Relaxed crystal structures

Sr3EuN2Cl2 (Cm), relaxed in r2SCAN:
{"group": "Cm", "cell": {"a": 14.214, "b": 3.854, "c": 6.671, "beta": 98.94}, "sites": [["Sr", "2a", 0, 0, 0], ["Sr", "2a", 0.1963, 0, 0.7346], ["Sr", "2a", 0.5031, 0, 0.5025], ["Eu", "2a", 0.6897, 0, 0.2272], ["N", "2a", 0.1004, 0, 0.3618], ["N", "2a", 0.5994, 0, 0.8732], ["Cl", "2a", 0.3476, 0, 0.1202], ["Cl", "2a", 0.8493, 0, 0.6141]]}

SrEuS2 (R-3m), relaxed in r2SCAN:
{"group": "R-3m", "cell": {"a": 4.217, "c": 20.705}, "sites": [["Sr", "3a", 0, 0, 0], ["Eu", "3b", 0, 0, 0.5], ["S", "6c", 0, 0, 0.248]]}

SrEuTe2 (R-3m), relaxed in r2SCAN:
{"group": "R-3m", "cell": {"a": 4.696, "c": 23.026}, "sites": [["Sr", "3a", 0, 0, 0], ["Eu", "3b", 0, 0, 0.5], ["Te", "6c", 0, 0, 0.2485]]}

SrEuNI (C2/m), relaxed in r2SCAN:
{"group": "C2/m", "cell": {"a": 15.559, "b": 3.951, "c": 6.85, "beta": 98.44}, "sites": [["Eu", "4i", 0.1666, 0, 0.8908], ["Sr", "4i", 0.337, 0, 0.614], ["N", "4i", 0.2511, 0, 0.2387], ["I", "2b", 0, 0.5, 0], ["I", "2c", 0, 0, 0.5]]}

Sr3EuO4 (Pm-3m), relaxed in r2SCAN:
{"group": "Pm-3m", "cell": {"a": 5.139}, "sites": [["Eu", "1a", 0, 0, 0], ["Sr", "3c", 0, 0.5, 0.5], ["O", "1b", 0.5, 0.5, 0.5], ["O", "3d", 0.5, 0, 0]]}

Sr3EuO4 (C2/m), relaxed in r2SCAN:
{"group": "C2/m", "cell": {"a": 12.053, "b": 3.628, "c": 6.295, "beta": 100.05}, "sites": [["Eu", "2a", 0, 0, 0], ["Sr", "2d", 0, 0.5, 0.5], ["Sr", "4i", 0.2502, 0, 0.7505], ["O", "4i", 0.1246, 0, 0.3712], ["O", "4i", 0.3774, 0, 0.1222]]}

SrEuSe2 (I41/amd), relaxed in r2SCAN:
{"group": "I4_1/amd", "origin": 1, "cell": {"a": 6.21, "c": 12.42}, "sites": [["Eu", "4a", 0, 0, 0], ["Sr", "4b", 0, 0, 0.5], ["Se", "8e", 0, 0, 0.2475]]}

SrEuPI (C2/m), relaxed in r2SCAN:
{"group": "C2/m", "cell": {"a": 15.713, "b": 4.465, "c": 7.74, "beta": 99.45}, "sites": [["Eu", "4i", 0.1524, 0, 0.8858], ["Sr", "4i", 0.3485, 0, 0.6176], ["P", "4i", 0.2519, 0, 0.2443], ["I", "2b", 0, 0.5, 0], ["I", "2c", 0, 0, 0.5]]}

SrEuSe2 (P63mc), relaxed in r2SCAN:
{"group": "P6_3mc", "cell": {"a": 4.35, "c": 14.755}, "sites": [["Se", "2a", 0, 0, 0], ["Eu", "2b", "1/3", "2/3", 0.1203], ["Sr", "2b", "1/3", "2/3", 0.3755], ["Se", "2b", "1/3", "2/3", 0.7454]]}

SrEuSe2 (P-3m1), relaxed in r2SCAN:
{"group": "P-3m1", "cell": {"a": 4.316, "c": 7.551}, "sites": [["Eu", "1a", 0, 0, 0], ["Sr", "1b", 0, 0, 0.5], ["Se", "2d", "1/3", "2/3", 0.2458]]}
